Relaxed structures from a DFT study of these cases:
- bis(dimethylamino)dimethylsilane adsorbed on bare C54-TiSi2(001)
- the reaction SiMe2(NMe2)2 → SiMe2(NMe2)* + NMe2* (with further changes of bonds; SiMe2(NMe2)2 = bis(dimethylamino)dimethylsilane) on bare C54-TiSi2(001)
- the reaction SiMe2(NMe2)2 → C6H17N2Si* + H* (by C-H scission; SiMe2(NMe2)2 = bis(dimethylamino)dimethylsilane) on bare C54-TiSi2(001)

They can include metastable forms and reference structures, such as a clean host or a free molecule. Learned potentials proposed many of the starting structures, and made any amorphous part.

A slab (C6H18N2Si65Ti32), relaxed in r2SCAN+rVV10 with the first 48 atoms held:
123
Lattice="12.5473 0 0 -1.763 12.492 0 0 0 27.5" pbc="T T F"
Si 4.962 0.254 6
Ti 2.242 0.781 6
Si 12.07 1.307 6
Si 9.447 1.816 6
Ti 6.727 2.342 6
Si 4.008 2.869 6
Si 1.384 3.377 6
Ti 11.212 3.904 6
Si 8.493 4.43 6
Si 5.869 4.939 6
Ti 3.15 5.465 6
Si 0.43 5.992 6
Si 10.354 6.5 6
Ti 7.634 7.027 6
Si 4.915 7.553 6
Si 2.292 8.062 6
Ti -0.428 8.588 6
Si 9.4 9.115 6
Si 6.776 9.623 6
Ti 4.057 10.15 6
Si 1.338 10.676 6
Si -1.286 11.184 6
Ti 8.542 11.711 6
Si 5.822 12.238 6
Ti 0 0 8.127
Si 9.828 0.527 8.127
Si 7.204 1.035 8.127
Ti 4.485 1.562 8.127
Si 1.765 2.088 8.127
Si 11.689 2.596 8.127
Ti 8.97 3.123 8.127
Si 6.25 3.65 8.127
Si 3.627 4.158 8.127
Ti 0.907 4.684 8.127
Si 10.735 5.211 8.127
Si 8.112 5.719 8.127
Ti 5.392 6.246 8.127
Si 2.673 6.773 8.127
Si 0.049 7.281 8.127
Ti 9.877 7.808 8.127
Si 7.158 8.334 8.127
Si 4.534 8.842 8.127
Ti 1.814 9.369 8.127
Si -0.905 9.896 8.127
Si 9.019 10.404 8.127
Ti 6.299 10.93 8.127
Si 3.58 11.457 8.127
Si 0.956 11.965 8.127
Ti 6.268 0.001 10.247
Ti 2.705 3.118 10.249
Si 9.865 4.22 10.225
Ti -0.87 6.242 10.236
Ti 8.081 9.37 10.239
Si 9.887 11.407 10.237
Si 3.528 0.581 10.298
Si 0.899 1.086 10.286
Ti 10.759 1.556 10.321
Si 8.07 2.044 10.29
Si 5.444 2.542 10.29
Si -0.032 3.676 10.338
Ti 7.176 4.689 10.321
Si 4.481 5.173 10.266
Si 1.858 5.658 10.281
Si 8.931 6.824 10.283
Si 6.304 7.31 10.263
Si 0.909 8.302 10.262
Si 10.826 8.787 10.276
Si 5.353 9.959 10.292
Si 2.731 10.442 10.263
Ti 0.033 10.927 10.327
Si 7.239 11.94 10.343
Ti 3.607 7.807 10.364
Si 11.29 0.002 12.326
Si 10.229 3.11 12.282
Si 5.865 1.195 12.449
Si 7.691 3.233 12.37
Ti 5.009 3.844 12.393
Si 2.189 4.303 12.449
Si -0.463 5.08 12.448
Ti 9.349 5.518 12.386
Si 6.678 6.191 12.406
Si 4.174 6.281 12.406
Ti 1.45 6.975 12.365
Si 11.248 7.45 12.439
Si 8.516 8.166 12.448
Ti 5.769 8.638 12.37
Si 3.045 9.336 12.4
Si 0.54 9.412 12.406
Ti 10.414 10.084 12.372
Ti 2.192 11.762 12.392
Si -0.49 12.401 12.367
Si 3.056 1.952 12.497
Si 7.684 10.531 12.455
Si 5.047 11.341 12.477
Ti 8.71 0.825 12.565
Ti 0.258 2.331 12.562
H 10.45 4.634 14.838
N 9.268 1.071 14.971
N 12.201 2.18 14.99
H 1.398 1.001 15.145
H 7.598 2.399 15.128
H 7.016 11.512 15.1
H 8.743 11.833 15.14
H 12.454 0.069 15.166
H 8.82 4.07 15.21
H -0.026 4.291 15.167
H 7.214 0.688 15.256
H 1.422 3.295 15.276
C 0.372 0.988 15.516
C 7.939 1.452 15.539
C 9.862 4.017 15.524
C 7.775 12.193 15.486
Si 10.492 2.259 15.622
C 0.371 3.36 15.565
H 9.937 4.47 16.518
H 0.403 0.993 16.611
H 7.967 1.513 16.635
H 7.741 12.163 16.58
H 0.315 3.374 16.661
C 10.622 1.872 17.459
H 10.978 0.872 17.701
H 9.648 2.001 17.936
H 11.296 2.586 17.939

A slab (C6H18N2Si65Ti32), relaxed in r2SCAN+rVV10 with the first 48 atoms held:
123
Lattice="12.5473 0 0 -1.763 12.492 0 0 0 27.5" pbc="T T F"
Si 4.962 0.254 6
Ti 2.242 0.781 6
Si 12.07 1.307 6
Si 9.447 1.816 6
Ti 6.727 2.342 6
Si 4.008 2.869 6
Si 1.384 3.377 6
Ti 11.212 3.904 6
Si 8.493 4.43 6
Si 5.869 4.939 6
Ti 3.15 5.465 6
Si 0.43 5.992 6
Si 10.354 6.5 6
Ti 7.634 7.027 6
Si 4.915 7.553 6
Si 2.292 8.062 6
Ti -0.428 8.588 6
Si 9.4 9.115 6
Si 6.776 9.623 6
Ti 4.057 10.15 6
Si 1.338 10.676 6
Si -1.286 11.184 6
Ti 8.542 11.711 6
Si 5.822 12.238 6
Ti 0 0 8.127
Si 9.828 0.527 8.127
Si 7.204 1.035 8.127
Ti 4.485 1.562 8.127
Si 1.765 2.088 8.127
Si 11.689 2.596 8.127
Ti 8.97 3.123 8.127
Si 6.25 3.65 8.127
Si 3.627 4.158 8.127
Ti 0.907 4.684 8.127
Si 10.735 5.211 8.127
Si 8.112 5.719 8.127
Ti 5.392 6.246 8.127
Si 2.673 6.773 8.127
Si 0.049 7.281 8.127
Ti 9.877 7.808 8.127
Si 7.158 8.334 8.127
Si 4.534 8.842 8.127
Ti 1.814 9.369 8.127
Si -0.905 9.896 8.127
Si 9.019 10.404 8.127
Ti 6.299 10.93 8.127
Si 3.58 11.457 8.127
Si 0.956 11.965 8.127
Si 8.082 2.047 10.245
Ti 2.7 3.123 10.246
Ti -0.874 6.25 10.235
Si 6.309 7.316 10.25
Ti 8.093 9.365 10.243
Ti 4.51 12.49 10.249
Si 3.53 0.582 10.29
Si 0.909 1.074 10.269
Ti 10.754 1.57 10.347
Si 5.427 2.541 10.284
Si -0.044 3.697 10.288
Si 9.861 4.235 10.287
Ti 7.169 4.682 10.344
Si 4.484 5.179 10.258
Si 1.856 5.665 10.28
Si 8.947 6.79 10.344
Si 0.908 8.306 10.258
Si 10.824 8.787 10.289
Si 5.352 9.947 10.287
Si 2.723 10.443 10.26
Ti 0.026 10.932 10.344
Si 9.885 11.416 10.251
Si 7.245 11.908 10.287
Ti 3.604 7.807 10.352
Si 7.652 3.115 12.349
Si 11.27 0.017 12.364
Ti 8.604 0.731 12.373
Ti 0.353 2.392 12.411
Si 10.189 3.083 12.367
Ti 5.008 3.848 12.365
Si -0.422 5.05 12.403
Si 6.664 6.216 12.357
Si 4.142 6.279 12.405
Ti 1.47 6.989 12.367
Si 11.25 7.459 12.438
Ti 5.757 8.631 12.379
Si 3.072 9.339 12.394
Si 0.561 9.414 12.398
Ti 10.416 10.102 12.382
Ti 2.174 11.761 12.387
Si -0.515 12.441 12.397
Si 5.851 1.154 12.486
Si 3.102 1.941 12.47
Si 2.251 4.317 12.454
Si 8.512 8.205 12.454
Si 7.656 10.558 12.465
Si 4.947 11.3 12.466
Ti 9.396 5.515 12.614
H 12.225 1.75 14.457
H 0.294 3.427 14.796
H 7.124 5.254 14.863
H 10.045 1.128 15.034
H 7.934 3.705 15.1
N 9.229 5.394 15.077
H -0.113 5.879 15.107
H 8.271 7.283 15.115
C -0.288 2.589 15.191
H 10.026 7.357 15.274
C 7.929 4.752 15.406
N 10.91 2.98 15.53
C 9.138 6.799 15.567
C 10.095 1.831 15.882
H 0.268 2.173 16.044
H 9.076 2.124 16.128
Si 10.528 4.577 16.063
C -0.489 5.627 16.1
H 7.706 4.819 16.477
H 0.299 5.098 16.644
H -0.684 6.56 16.633
H 10.509 1.279 16.738
H 9.018 6.84 16.657
C 9.891 4.423 17.821
H 9.119 3.663 17.945
H 9.507 5.357 18.235
H 10.74 4.121 18.44

A slab (C6H18N2Si65Ti32), relaxed in r2SCAN+rVV10 with the first 48 atoms held:
123
Lattice="12.5473 0 0 -1.763 12.492 0 0 0 27.5" pbc="T T F"
Si 4.962 0.254 6
Ti 2.242 0.781 6
Si 12.07 1.307 6
Si 9.447 1.816 6
Ti 6.727 2.342 6
Si 4.008 2.869 6
Si 1.384 3.377 6
Ti 11.212 3.904 6
Si 8.493 4.43 6
Si 5.869 4.939 6
Ti 3.15 5.465 6
Si 0.43 5.992 6
Si 10.354 6.5 6
Ti 7.634 7.027 6
Si 4.915 7.553 6
Si 2.292 8.062 6
Ti -0.428 8.588 6
Si 9.4 9.115 6
Si 6.776 9.623 6
Ti 4.057 10.15 6
Si 1.338 10.676 6
Si -1.286 11.184 6
Ti 8.542 11.711 6
Si 5.822 12.238 6
Ti 0 0 8.127
Si 9.828 0.527 8.127
Si 7.204 1.035 8.127
Ti 4.485 1.562 8.127
Si 1.765 2.088 8.127
Si 11.689 2.596 8.127
Ti 8.97 3.123 8.127
Si 6.25 3.65 8.127
Si 3.627 4.158 8.127
Ti 0.907 4.684 8.127
Si 10.735 5.211 8.127
Si 8.112 5.719 8.127
Ti 5.392 6.246 8.127
Si 2.673 6.773 8.127
Si 0.049 7.281 8.127
Ti 9.877 7.808 8.127
Si 7.158 8.334 8.127
Si 4.534 8.842 8.127
Ti 1.814 9.369 8.127
Si -0.905 9.896 8.127
Si 9.019 10.404 8.127
Ti 6.299 10.93 8.127
Si 3.58 11.457 8.127
Si 0.956 11.965 8.127
Ti 6.276 0 10.247
Ti 2.705 3.122 10.236
Ti -0.874 6.243 10.244
Ti 8.083 9.369 10.244
Si 9.881 11.417 10.243
Si 3.525 0.575 10.277
Si 0.895 1.097 10.302
Ti 10.747 1.567 10.337
Si 8.061 2.048 10.265
Si 5.436 2.542 10.283
Si -0.025 3.666 10.349
Si 9.883 4.191 10.254
Ti 7.179 4.687 10.336
Si 4.482 5.178 10.256
Si 1.855 5.664 10.288
Si 8.93 6.824 10.285
Si 6.303 7.316 10.261
Si 0.902 8.306 10.261
Si 10.822 8.79 10.286
Si 5.348 9.948 10.288
Si 2.726 10.437 10.262
Ti 0.023 10.934 10.332
Si 7.244 11.919 10.303
Ti 3.603 7.806 10.351
Si 11.268 0.032 12.329
Ti 8.591 0.748 12.42
Si 3.183 1.914 12.405
Si 10.257 3.102 12.37
Si 7.728 3.201 12.372
Ti 5.048 3.866 12.377
Si 2.254 4.318 12.438
Ti 9.345 5.518 12.384
Si 6.66 6.205 12.399
Si 4.145 6.277 12.396
Ti 1.444 6.985 12.377
Ti 5.752 8.632 12.381
Si 3.05 9.326 12.399
Si 0.538 9.426 12.396
Ti 10.416 10.106 12.382
Ti 2.164 11.752 12.384
Si -0.51 12.406 12.388
Si 5.826 1.181 12.461
Si -0.457 5.083 12.459
Si 11.238 7.45 12.452
Si 8.519 8.177 12.459
Si 7.673 10.529 12.473
Si 4.919 11.302 12.464
Ti 0.38 2.365 12.618
H 8.216 1.472 14.495
H 9.425 0.117 14.659
H 9.906 11.743 14.911
C 8.976 0.991 15.149
N 0.328 2.335 15.114
H 1.189 4.267 15.072
H 1.709 0.717 15.205
H 2.442 2.321 15.15
H -0.562 4.265 15.242
H 8.712 3.626 15.265
N 9.974 1.967 15.524
C 1.617 1.74 15.565
C 0.352 3.759 15.55
C 9.974 12.137 15.926
H 8.39 0.612 16.001
Si 11.554 1.491 16.037
C 9.352 3.179 16.036
H 10.1 3.92 16.314
H -1.617 11.82 16.346
H 9.184 11.67 16.521
H 0.472 3.841 16.637
H 1.705 1.753 16.659
H 8.727 2.977 16.918
C 11.716 1.954 17.847
H 11.439 2.985 18.066
H 0.164 1.782 18.259
H 11.024 1.312 18.401

A slab (C6H18N2Si65Ti32), relaxed in r2SCAN+rVV10 with the first 48 atoms held:
123
Lattice="12.5473 0 0 -1.763 12.492 0 0 0 27.5" pbc="T T F"
Si 4.962 0.254 6
Ti 2.242 0.781 6
Si 12.07 1.307 6
Si 9.447 1.816 6
Ti 6.727 2.342 6
Si 4.008 2.869 6
Si 1.384 3.377 6
Ti 11.212 3.904 6
Si 8.493 4.43 6
Si 5.869 4.939 6
Ti 3.15 5.465 6
Si 0.43 5.992 6
Si 10.354 6.5 6
Ti 7.634 7.027 6
Si 4.915 7.553 6
Si 2.292 8.062 6
Ti -0.428 8.588 6
Si 9.4 9.115 6
Si 6.776 9.623 6
Ti 4.057 10.15 6
Si 1.338 10.676 6
Si -1.286 11.184 6
Ti 8.542 11.711 6
Si 5.822 12.238 6
Ti 0 0 8.127
Si 9.828 0.527 8.127
Si 7.204 1.035 8.127
Ti 4.485 1.562 8.127
Si 1.765 2.088 8.127
Si 11.689 2.596 8.127
Ti 8.97 3.123 8.127
Si 6.25 3.65 8.127
Si 3.627 4.158 8.127
Ti 0.907 4.684 8.127
Si 10.735 5.211 8.127
Si 8.112 5.719 8.127
Ti 5.392 6.246 8.127
Si 2.673 6.773 8.127
Si 0.049 7.281 8.127
Ti 9.877 7.808 8.127
Si 7.158 8.334 8.127
Si 4.534 8.842 8.127
Ti 1.814 9.369 8.127
Si -0.905 9.896 8.127
Si 9.019 10.404 8.127
Ti 6.299 10.93 8.127
Si 3.58 11.457 8.127
Si 0.956 11.965 8.127
Ti 6.272 0.002 10.246
Ti 2.696 3.122 10.245
Ti -0.883 6.252 10.245
Ti 8.086 9.367 10.235
Si 9.882 11.41 10.249
Si 3.535 0.582 10.29
Si 0.904 1.076 10.267
Ti 10.759 1.566 10.343
Si 8.063 2.044 10.276
Si 5.438 2.542 10.29
Si -0.036 3.695 10.306
Si 9.875 4.195 10.256
Ti 7.181 4.682 10.345
Si 4.482 5.177 10.259
Si 1.853 5.667 10.288
Si 8.928 6.826 10.288
Si 6.301 7.314 10.26
Ti 3.602 7.809 10.349
Si 0.902 8.302 10.263
Si 10.822 8.797 10.298
Si 5.348 9.949 10.286
Si 2.722 10.439 10.261
Ti 0.028 10.929 10.336
Si 7.242 11.925 10.303
Si 11.308 0.043 12.334
Ti 0.378 2.385 12.439
Si 10.247 3.106 12.375
Si 7.725 3.179 12.396
Ti 5.042 3.865 12.386
Ti 9.333 5.516 12.387
Si 6.651 6.205 12.394
Si 4.142 6.286 12.392
Ti 1.442 6.976 12.386
Ti 5.744 8.629 12.381
Si 3.048 9.327 12.396
Si 0.533 9.411 12.398
Ti 10.401 10.114 12.415
Si 7.63 10.54 12.419
Ti 2.17 11.752 12.389
Si -0.484 12.432 12.377
Ti 8.603 0.73 12.451
Si 5.829 1.182 12.464
Si 3.148 1.951 12.466
Si 2.29 4.318 12.453
Si -0.474 5.087 12.461
Si 11.235 7.44 12.469
Si 8.502 8.175 12.453
Si 4.925 11.302 12.46
H 0.148 3.245 14.443
H 7.684 12.465 14.394
H 0.436 1.46 14.744
H 10.468 10.565 14.799
H 8.727 1.561 14.914
C 9.124 0.593 15.248
C 0.189 2.427 15.201
H 8.729 10.739 15.172
H 10.945 4.36 15.516
C 9.726 10.81 15.601
H 8.323 0.053 15.756
H 1.039 2.713 15.839
N 11.488 2.362 15.907
H -0.445 12.003 16.087
N 9.996 12.111 16.146
Si 10.636 0.916 16.323
H 9.838 10.015 16.35
C 11.041 3.666 16.362
H 10.068 3.597 16.848
C -1.259 12.171 16.806
H 11.746 4.112 17.078
H 0.658 0.656 17.266
H -1.175 11.407 17.59
C 10.017 1.096 18.08
H 9.244 1.86 18.183
H 9.58 0.149 18.407
H 10.827 1.347 18.769

A slab (C6H18N2Si65Ti32), relaxed in r2SCAN+rVV10 with the first 48 atoms held:
123
Lattice="12.5473 0 0 -1.763 12.492 0 0 0 27.5" pbc="T T F"
Si 4.962 0.254 6
Ti 2.242 0.781 6
Si 12.07 1.307 6
Si 9.447 1.816 6
Ti 6.727 2.342 6
Si 4.008 2.869 6
Si 1.384 3.377 6
Ti 11.212 3.904 6
Si 8.493 4.43 6
Si 5.869 4.939 6
Ti 3.15 5.465 6
Si 0.43 5.992 6
Si 10.354 6.5 6
Ti 7.634 7.027 6
Si 4.915 7.553 6
Si 2.292 8.062 6
Ti -0.428 8.588 6
Si 9.4 9.115 6
Si 6.776 9.623 6
Ti 4.057 10.15 6
Si 1.338 10.676 6
Si -1.286 11.184 6
Ti 8.542 11.711 6
Si 5.822 12.238 6
Ti 0 0 8.127
Si 9.828 0.527 8.127
Si 7.204 1.035 8.127
Ti 4.485 1.562 8.127
Si 1.765 2.088 8.127
Si 11.689 2.596 8.127
Ti 8.97 3.123 8.127
Si 6.25 3.65 8.127
Si 3.627 4.158 8.127
Ti 0.907 4.684 8.127
Si 10.735 5.211 8.127
Si 8.112 5.719 8.127
Ti 5.392 6.246 8.127
Si 2.673 6.773 8.127
Si 0.049 7.281 8.127
Ti 9.877 7.808 8.127
Si 7.158 8.334 8.127
Si 4.534 8.842 8.127
Ti 1.814 9.369 8.127
Si -0.905 9.896 8.127
Si 9.019 10.404 8.127
Ti 6.299 10.93 8.127
Si 3.58 11.457 8.127
Si 0.956 11.965 8.127
Ti 6.269 0 10.242
Si 8.08 2.029 10.249
Ti 2.695 3.124 10.247
Ti -0.877 6.246 10.245
Si 6.288 7.335 10.241
Ti 8.09 9.369 10.245
Si 3.534 0.581 10.287
Si 0.909 1.067 10.262
Ti 10.765 1.559 10.342
Si 5.428 2.547 10.299
Si -0.042 3.702 10.29
Si 9.867 4.206 10.268
Ti 7.178 4.686 10.345
Si 4.484 5.176 10.271
Si 1.859 5.666 10.288
Si 8.936 6.822 10.311
Ti 3.6 7.807 10.346
Si 0.905 8.299 10.258
Si 10.825 8.787 10.288
Si 5.348 9.952 10.288
Si 2.723 10.439 10.259
Ti 0.026 10.93 10.347
Si 9.879 11.414 10.254
Si 7.243 11.917 10.304
Si 7.695 3.133 12.329
Si 6.661 6.25 12.334
Si 11.287 0.023 12.369
Ti 8.593 0.735 12.428
Ti 0.362 2.382 12.381
Si 10.229 3.083 12.367
Ti 5.028 3.857 12.413
Ti 9.347 5.51 12.44
Si 4.137 6.293 12.405
Ti 1.461 6.989 12.384
Ti 5.752 8.645 12.387
Si 3.067 9.329 12.392
Si 0.56 9.408 12.392
Ti 10.419 10.096 12.386
Ti 2.163 11.751 12.381
Si -0.515 12.448 12.4
Si 5.812 1.166 12.455
Si 3.122 1.945 12.465
Si 2.256 4.308 12.464
Si -0.433 5.066 12.464
Si 11.253 7.429 12.46
Si 8.502 8.202 12.477
Si 7.669 10.55 12.468
Si 4.922 11.301 12.458
H 8.152 5.146 14.308
H 9.511 0.702 14.423
H 5.103 3.375 14.653
H 7.791 1.169 14.832
H 6.13 4.859 14.812
H 9.869 5.062 14.9
C 8.802 1.026 15.228
C 8.812 5.131 15.194
H 11.306 1.899 15.309
C 5.702 4.013 15.351
H 8.668 6.081 15.712
N 9.296 2.223 15.844
H 8.775 0.163 15.909
N 6.709 3.217 15.996
H 5.613 1.415 16.057
H 4.959 4.412 16.056
C 10.699 2.136 16.196
Si 8.366 3.627 16.237
H 11.063 3.083 16.598
C 6.136 2.104 16.735
H 10.89 1.354 16.944
H 6.916 1.54 17.249
H 5.414 2.45 17.487
C 8.727 4.081 18.015
H 9.776 4.336 18.18
H 8.133 4.951 18.308
H 8.477 3.261 18.693

A slab (C6H18N2Si65Ti32), relaxed in r2SCAN+rVV10 with the first 48 atoms held:
123
Lattice="12.5473 0 0 -1.763 12.492 0 0 0 27.5" pbc="T T F"
Si 4.962 0.254 6
Ti 2.242 0.781 6
Si 12.07 1.307 6
Si 9.447 1.816 6
Ti 6.727 2.342 6
Si 4.008 2.869 6
Si 1.384 3.377 6
Ti 11.212 3.904 6
Si 8.493 4.43 6
Si 5.869 4.939 6
Ti 3.15 5.465 6
Si 0.43 5.992 6
Si 10.354 6.5 6
Ti 7.634 7.027 6
Si 4.915 7.553 6
Si 2.292 8.062 6
Ti -0.428 8.588 6
Si 9.4 9.115 6
Si 6.776 9.623 6
Ti 4.057 10.15 6
Si 1.338 10.676 6
Si -1.286 11.184 6
Ti 8.542 11.711 6
Si 5.822 12.238 6
Ti 0 0 8.127
Si 9.828 0.527 8.127
Si 7.204 1.035 8.127
Ti 4.485 1.562 8.127
Si 1.765 2.088 8.127
Si 11.689 2.596 8.127
Ti 8.97 3.123 8.127
Si 6.25 3.65 8.127
Si 3.627 4.158 8.127
Ti 0.907 4.684 8.127
Si 10.735 5.211 8.127
Si 8.112 5.719 8.127
Ti 5.392 6.246 8.127
Si 2.673 6.773 8.127
Si 0.049 7.281 8.127
Ti 9.877 7.808 8.127
Si 7.158 8.334 8.127
Si 4.534 8.842 8.127
Ti 1.814 9.369 8.127
Si -0.905 9.896 8.127
Si 9.019 10.404 8.127
Ti 6.299 10.93 8.127
Si 3.58 11.457 8.127
Si 0.956 11.965 8.127
Ti 10.756 1.559 10.234
Si 0.004 3.603 10.249
Ti 7.18 4.685 10.247
Ti 3.604 7.806 10.246
Ti 0.024 10.936 10.245
Ti 6.272 0.001 10.348
Si 3.572 0.496 10.263
Si 0.944 0.99 10.299
Si 8.018 2.142 10.286
Si 5.392 2.631 10.261
Ti 2.699 3.122 10.335
Si 9.913 4.118 10.303
Si 4.444 5.266 10.291
Si 1.811 5.76 10.267
Ti -0.88 6.25 10.341
Si 8.971 6.728 10.276
Si 6.346 7.227 10.289
Si 0.872 8.38 10.307
Si 10.783 8.879 10.255
Ti 8.088 9.367 10.345
Si 5.39 9.861 10.258
Si 2.76 10.351 10.288
Si 9.835 11.51 10.288
Si 7.208 11.999 10.259
Si -0.328 4.731 12.334
Ti 8.412 0.821 12.381
Si 5.715 1.517 12.395
Si 3.201 1.604 12.398
Ti 0.521 2.308 12.416
Si 10.299 2.73 12.419
Ti 4.843 3.946 12.389
Si 2.188 4.624 12.377
Ti 1.288 7.07 12.441
Si 11.156 7.79 12.375
Si 8.634 7.862 12.398
Ti 5.952 8.55 12.385
Ti 10.24 10.2 12.387
Si 7.558 10.89 12.394
Si 5.047 10.97 12.391
Ti 2.349 11.661 12.386
Si 11.171 0.366 12.453
Si 7.595 3.494 12.46
Ti 9.51 5.413 12.451
Si 6.739 5.866 12.463
Si 4.057 6.637 12.467
Si 3.2 9.004 12.453
Si 0.433 9.771 12.461
Si -0.407 12.124 12.47
H 10.378 4.657 14.39
H 1.06 7.936 14.441
H 1.358 6.152 14.738
H 0.614 2.753 14.789
H 9.642 6.233 14.924
H 11.422 2.923 15.168
C 1.105 7.116 15.198
C 10.049 5.266 15.25
H -0.69 9.04 15.52
C -0.127 2.997 15.593
H 9.254 4.714 15.755
H 1.954 7.406 15.835
N -0.143 7.042 15.904
H 2.249 4.198 16.069
N 0.142 4.299 16.136
H -0.009 2.202 16.341
Si 11.562 5.592 16.322
C -0.596 8.342 16.363
C 1.436 4.363 16.792
H 10.974 8.267 16.842
H 0.102 8.786 17.087
H 1.589 5.341 17.251
H 1.527 3.6 17.575
C 10.953 5.764 18.083
H 10.181 6.529 18.195
H 10.516 4.816 18.408
H -0.78 6.01 18.767
